Relaxed structures: Fd-3m Bi2Ir2O7(100) on Pnma NiSi(001)

2 cells of Bi2Ir2O7(100) on 6 of NiSi(001), with [010] along [010]; the film is strained by −0.9% and −3.1% in the plane and +2.1% along its normal. The learned potential PET-MAD placed the film on the substrate, for up to three pairs of terminations. DFT then relaxed up to 6 Å on each side of the interface, with the rest of the substrate held and the rest of the film rigid, and the same atoms of each slab alone.

The interface (20 Bi, 20 Ir, 60 Ni, 70 O and 60 Si atoms), relaxed in r2SCAN+rVV10:
230
Lattice="9.9855 0 0 0 10.218 0 0 0 40.32" pbc="T T F"
Si 2.498 0.936 6.841
Si 5.826 0.936 6.841
Si 9.155 0.936 6.841
Si 2.498 6.045 6.841
Si 5.826 6.045 6.841
Si 9.155 6.045 6.841
Ni 0.832 2.421 7.258
Ni 4.16 2.421 7.258
Ni 7.489 2.421 7.258
Ni 0.832 7.53 7.258
Ni 4.16 7.53 7.258
Ni 7.489 7.53 7.258
Ni 0.833 5.022 7.92
Ni 4.161 5.022 7.92
Ni 7.49 5.022 7.92
Ni 0.833 10.131 7.92
Ni 4.161 10.131 7.92
Ni 7.49 10.131 7.92
Si 2.496 3.463 8.395
Si 5.825 3.463 8.395
Si 9.153 3.463 8.395
Si 2.496 8.572 8.395
Si 5.825 8.572 8.395
Si 9.153 8.572 8.395
Si 0.832 1.612 9.412
Si 4.161 1.612 9.412
Si 7.489 1.612 9.412
Si 0.832 6.721 9.412
Si 4.161 6.721 9.412
Si 7.489 6.721 9.412
Ni 2.496 0.024 9.967
Ni 5.825 0.024 9.967
Ni 9.153 0.024 9.967
Ni 2.496 5.133 9.967
Ni 5.825 5.133 9.967
Ni 9.153 5.133 9.967
Ni 2.496 2.599 10.628
Ni 5.825 2.599 10.628
Ni 9.153 2.599 10.628
Ni 2.496 7.708 10.628
Ni 5.825 7.708 10.628
Ni 9.153 7.708 10.628
Si 0.833 4.193 11.225
Si 4.161 4.193 11.225
Si 7.49 4.193 11.225
Si 0.833 9.302 11.225
Si 4.161 9.302 11.225
Si 7.49 9.302 11.225
Si 2.496 0.914 12.139
Si 5.825 0.914 12.139
Si 9.153 0.914 12.139
Si 2.496 6.023 12.139
Si 5.825 6.023 12.139
Si 9.153 6.023 12.139
Ni 0.832 2.513 12.728
Ni 4.161 2.513 12.728
Ni 7.489 2.513 12.728
Ni 0.832 7.622 12.728
Ni 4.161 7.622 12.728
Ni 7.489 7.622 12.728
Ni 0.832 5.068 13.411
Ni 4.161 5.068 13.411
Ni 7.489 5.068 13.411
Ni 0.832 10.177 13.411
Ni 4.161 10.177 13.411
Ni 7.489 10.177 13.411
Si 2.496 3.469 13.999
Si 5.825 3.469 13.999
Si 9.153 3.469 13.999
Si 2.496 8.578 13.999
Si 5.825 8.578 13.999
Si 9.153 8.578 13.999
Si 0.881 1.639 14.901
Si 7.518 1.648 14.949
Si 4.093 1.65 14.936
Si 4.186 6.721 14.932
Si 7.483 6.731 14.915
Si 0.828 6.72 15
Ni 9.214 0.051 15.446
Ni 2.513 0.018 15.53
Ni 5.77 0.065 15.541
Ni 5.861 5.113 15.512
Ni 2.508 5.126 15.572
Ni 9.088 5.115 15.598
Ni 5.789 2.579 16.127
Ni 5.832 7.718 16.137
Ni 9.246 2.646 16.167
Ni 2.58 7.661 16.209
Ni 9.094 7.659 16.155
Ni 2.437 2.563 16.256
Si 7.506 9.37 16.688
Si 4.169 4.087 16.817
Si 0.896 9.249 16.844
Si 4.14 9.304 16.841
Si 0.831 4.302 16.902
Si 7.465 3.939 16.967
Si 9.403 0.908 17.551
Si 5.862 5.989 17.637
Si 6.072 1.113 17.767
Si 2.314 0.891 17.95
Si 8.876 5.965 17.861
Si 2.671 6.084 17.895
Ni 0.782 7.385 18.002
Ni 7.35 7.674 18.158
Ni 0.755 2.594 18.32
Ni 4.446 7.663 18.328
Ni 4.087 2.456 18.429
Ni 8.011 2.412 18.732
Ni 7.888 10.11 18.836
Ni 4.334 4.912 18.935
Ni 4.216 10.178 18.866
Ni 0.89 5.162 18.997
Ni 7.048 4.734 19.076
Ni 2.144 9.046 19.17
Si 9.192 8.355 19.263
Si 6.104 8.912 19.589
Si 2.413 3.508 19.651
Ir 5.995 1.139 20.07
Si 5.429 3.373 20.292
Bi 9.958 0.797 20.386
Si 8.616 3.852 20.459
Ir 0.869 7.422 20.528
O 9.771 5.006 20.676
Bi 4.968 6.463 20.884
O 6.308 8.213 21.068
O 2.112 3.244 21.215
Si 3.042 9.536 21.154
O 4.279 0.46 21.324
O 4.925 3.408 21.846
O 8.744 3.204 21.947
O 6.747 1.094 22.031
O 6.678 5.537 21.989
O 1.715 6.364 22.038
O 3.725 8.276 22.005
O 1.962 0.105 22.132
O 9.803 8.233 22.093
O 9.352 0.676 22.545
O 4.182 5.742 22.713
Bi 0.715 4.552 22.803
Bi 5.728 9.7 23.1
Bi 3.012 2.059 23.165
Bi 7.971 7.223 23.165
Ir 8.047 1.913 23.303
Ir 5.597 4.554 23.363
Ir 2.951 7.066 23.444
Ir 0.557 9.569 23.382
O 9.262 5.772 24.019
O 6.831 3.219 24.144
O 4.326 0.662 24.252
O 1.738 8.323 24.299
O 7.216 0.642 24.586
O 1.405 0.7 24.572
O 9.303 2.762 24.587
O 4.337 3.616 24.604
O 2.149 5.744 24.648
O 9.233 8.726 24.591
O 6.419 5.78 24.654
O 4.266 7.872 24.665
O 1.873 3.151 25.008
O 6.811 8.303 25.043
Bi 8.113 4.443 25.772
Ir 0.576 1.933 25.884
Bi 5.521 1.95 25.882
Ir 3.052 4.479 25.89
Bi 0.513 6.997 25.896
Ir 5.561 7.04 25.912
Bi 3.095 9.606 25.873
Ir 8.043 9.594 25.906
O 9.302 0.658 26.723
O 4.31 5.767 26.723
O 6.806 0.215 27.18
O 1.806 1.11 27.181
O 3.864 3.225 27.187
O 6.8 3.217 27.188
O 9.737 3.217 27.174
O 1.813 5.324 27.18
O 6.799 6.219 27.181
O 1.807 8.326 27.188
O 4.744 8.326 27.174
O 8.857 8.334 27.187
O 4.305 0.665 27.634
O 9.298 5.774 27.634
Ir 3.05 1.946 28.473
Bi 8.105 1.899 28.528
Ir 0.584 4.475 28.467
Bi 3.113 7.008 28.528
Ir 8.043 7.055 28.473
Ir 5.577 9.584 28.467
Bi 5.524 4.514 28.583
Bi 0.531 9.623 28.583
O 1.815 3.21 29.29
O 6.808 8.319 29.29
O 2.263 0.617 29.718
O 6.399 0.649 29.749
O 4.351 2.744 29.723
O 7.256 5.726 29.718
O 1.406 5.758 29.749
O 9.344 7.853 29.723
O 9.31 3.633 29.753
O 4.318 8.742 29.753
O 9.277 0.699 30.062
O 4.284 5.808 30.062
O 6.795 3.224 30.213
O 1.802 8.333 30.213
Ir 5.575 1.898 31.013
Ir 8.087 4.481 31.008
Ir 0.582 7.007 31.013
Ir 3.095 9.591 31.008
Bi 2.971 4.504 31.422
Bi 7.963 9.613 31.422
Bi 0.539 2.012 31.465
Bi 5.532 7.12 31.465
O 4.382 0.585 31.745
O 9.375 5.694 31.745
O 2.032 0.207 32.445
O 6.728 1.006 32.396
O 4.758 2.979 32.436
O 8.939 3.323 32.406
O 7.024 5.316 32.445
O 1.735 6.115 32.396
O 9.751 8.088 32.436
O 3.946 8.432 32.406
O 9.442 0.476 32.877
O 4.45 5.585 32.877
O 1.651 3.4 32.995
O 6.644 8.509 32.995
Ir 5.747 4.285 33.288
Ir 0.755 9.394 33.288
Bi 0.247 4.828 33.526
Bi 5.24 9.937 33.526

The strained slab of Fd-3m Bi2Ir2O7(100) alone (20 Bi, 20 Ir and 70 O atoms), relaxed in r2SCAN+rVV10:
110
Lattice="9.9855 0 0 0 10.218 0 0 0 25.92" pbc="T T F"
Bi 0.244 1.581 6.64
Bi 5.237 6.69 6.64
Ir 5.782 2.148 6.975
Ir 0.789 7.257 6.975
O 1.647 3.001 7.227
O 6.64 8.11 7.227
O 4.456 0.829 7.27
O 9.449 5.938 7.27
O 7.025 1.057 7.722
O 4.738 3.427 7.727
O 2.032 6.167 7.722
O 9.73 8.536 7.727
O 1.728 0.293 7.779
O 8.937 3.078 7.764
O 6.721 5.401 7.779
O 3.944 8.187 7.764
O 9.362 0.702 8.397
O 4.369 5.811 8.397
Bi 2.966 1.876 8.749
Bi 0.516 4.379 8.713
Bi 7.959 6.985 8.749
Bi 5.509 9.488 8.713
Ir 8.088 1.919 9.17
Ir 5.566 4.514 9.164
Ir 3.096 7.028 9.17
Ir 0.574 9.623 9.164
O 6.797 3.186 9.981
O 1.804 8.295 9.981
O 4.279 0.594 10.126
O 9.271 5.703 10.126
O 1.418 0.645 10.4
O 7.236 0.671 10.43
O 9.304 2.789 10.395
O 4.337 3.643 10.424
O 2.243 5.78 10.43
O 6.411 5.754 10.4
O 4.312 7.898 10.395
O 9.329 8.752 10.424
O 1.801 3.199 10.803
O 6.794 8.308 10.803
Bi 5.526 1.9 11.588
Bi 8.082 4.5 11.647
Bi 0.533 7.009 11.588
Bi 3.089 9.609 11.647
Ir 0.575 1.925 11.664
Ir 3.039 4.454 11.665
Ir 5.568 7.034 11.664
Ir 8.032 9.563 11.665
O 9.289 0.624 12.499
O 4.297 5.732 12.499
O 9.724 3.183 12.95
O 4.731 8.292 12.95
O 6.793 0.18 12.956
O 1.793 1.075 12.957
O 3.851 3.19 12.963
O 6.787 3.183 12.964
O 1.8 5.289 12.956
O 6.786 6.184 12.957
O 1.794 8.292 12.964
O 8.844 8.299 12.963
O 4.292 0.63 13.41
O 9.285 5.739 13.41
Ir 3.037 1.911 14.249
Ir 0.571 4.44 14.243
Ir 8.03 7.02 14.249
Ir 5.564 9.549 14.243
Bi 8.092 1.864 14.305
Bi 3.1 6.973 14.305
Bi 5.511 4.48 14.359
Bi 0.518 9.589 14.359
O 1.802 3.176 15.067
O 6.795 8.285 15.067
O 2.25 0.583 15.494
O 6.386 0.615 15.525
O 4.338 2.709 15.499
O 9.297 3.599 15.53
O 1.393 5.724 15.525
O 7.243 5.691 15.494
O 9.331 7.818 15.499
O 4.305 8.708 15.53
O 9.264 0.665 15.838
O 4.271 5.774 15.838
O 6.782 3.19 15.989
O 1.79 8.299 15.989
Ir 5.562 1.864 16.789
Ir 8.074 4.447 16.784
Ir 0.569 6.973 16.789
Ir 3.082 9.556 16.784
Bi 0.526 1.977 17.241
Bi 2.958 4.47 17.198
Bi 5.519 7.086 17.241
Bi 7.95 9.579 17.198
O 4.369 0.551 17.521
O 9.362 5.66 17.521
O 2.019 0.173 18.221
O 6.715 0.971 18.172
O 4.745 2.945 18.212
O 8.926 3.289 18.182
O 7.011 5.282 18.221
O 1.722 6.08 18.172
O 9.738 8.054 18.212
O 3.933 8.398 18.182
O 9.429 0.442 18.653
O 4.437 5.551 18.653
O 1.638 3.366 18.771
O 6.631 8.475 18.771
Ir 5.734 4.25 19.064
Ir 0.742 9.359 19.064
Bi 0.234 4.793 19.302
Bi 5.227 9.902 19.302
